Relaxed structures from a DFT study of the reaction PH3(g) → PH2* + H* (dissociative adsorption) at two atoms of one trimer (bare As and bare As) on clean GaAs(111)B-2×2

They can include metastable forms and reference structures, such as a clean host or a free molecule. Learned potentials proposed many of the starting structures, and made any amorphous part.

A slab (As48Ga36H21P), relaxed in r2SCAN+rVV10 with the first 45 atoms held:
106
Lattice="13.834 0 0 6.917 11.9806 0 0 0 30" pbc="T T F"
H 3.171 0.087 6
H 5.406 1.204 6
H 12.173 2.704 6
H 10.088 4.08 6
H 12.323 5.197 6
H 5.256 6.697 6
H 17.005 8.073 6
H 5.406 9.191 6
H 12.173 10.691 6
As 4.611 0 6.51
As 11.528 3.994 6.51
As 4.611 7.987 6.51
H 11.528 0 7.4
H 1.153 1.997 7.4
H 8.07 1.997 7.4
H 4.611 3.994 7.4
H 8.07 5.99 7.4
H 14.987 5.99 7.4
H 11.528 7.987 7.4
H 8.07 9.984 7.4
H 14.987 9.984 7.4
Ga 4.611 0 8.97
Ga 11.528 0 8.97
Ga 1.153 1.997 8.97
Ga 8.07 1.997 8.97
Ga 4.611 3.994 8.97
Ga 11.528 3.994 8.97
Ga 8.07 5.99 8.97
Ga 14.987 5.99 8.97
Ga 4.611 7.987 8.97
Ga 11.528 7.987 8.97
Ga 8.07 9.984 8.97
Ga 14.987 9.984 8.97
As 0 0 9.785
As 6.917 0 9.785
As 3.458 1.997 9.785
As 10.375 1.997 9.785
As 6.917 3.994 9.785
As 13.834 3.994 9.785
As 3.459 5.99 9.785
As 10.376 5.99 9.785
As 6.917 7.987 9.785
As 13.834 7.987 9.785
As 10.376 9.984 9.785
As 17.293 9.984 9.785
Ga 13.782 -0.001 12.2
Ga 3.499 2.017 12.224
Ga 10.416 1.978 12.224
Ga 6.865 3.995 12.2
Ga 3.503 5.971 12.224
Ga 10.415 6.014 12.226
Ga 13.784 7.987 12.199
Ga 10.415 9.961 12.226
Ga 17.336 10.005 12.223
Ga 6.897 0.002 12.268
Ga 13.814 3.992 12.268
Ga 6.898 7.987 12.272
As 9.215 3.996 12.839
As 16.135 7.987 12.835
As 9.215 11.979 12.838
As 9.232 -0.001 13.072
As 5.769 2.005 13.127
As 12.687 1.988 13.128
As 2.315 3.995 13.072
As 5.772 5.982 13.133
As 12.688 5.996 13.123
As 9.229 7.987 13.09
As 5.771 9.992 13.132
As 12.688 9.978 13.123
Ga 9.218 3.998 15.197
Ga 16.141 7.989 15.192
Ga 9.218 11.978 15.197
Ga 9.406 -0.001 15.571
Ga 12.587 1.843 15.61
Ga 5.671 2.151 15.61
Ga 2.488 3.996 15.572
Ga 5.674 5.835 15.618
Ga 12.597 6.14 15.603
Ga 9.4 7.987 15.598
Ga 12.596 9.836 15.603
Ga 19.509 10.141 15.617
As 4.522 0 16.191
As 1.194 1.934 16.167
As 8.112 2.06 16.166
As 11.44 3.994 16.191
As 8.11 5.918 16.201
As 15.032 6.061 16.175
As 18.359 7.987 16.192
As 15.031 9.915 16.177
As 8.111 10.057 16.199
As 11.535 7.987 16.744
As 11.517 0.002 16.764
As 4.6 3.991 16.764
As 3.727 0.021 18.508
As 1.586 1.282 18.49
As 8.504 2.711 18.489
As 10.645 3.973 18.508
As 8.488 5.2 18.518
As 15.415 6.744 18.496
As 17.565 7.988 18.508
As 15.415 9.231 18.497
As 8.487 10.774 18.516
P 10.246 7.985 20.043
H 11.225 6.962 20.133
H 11.196 9.035 20.134
H 9.977 7.981 21.441
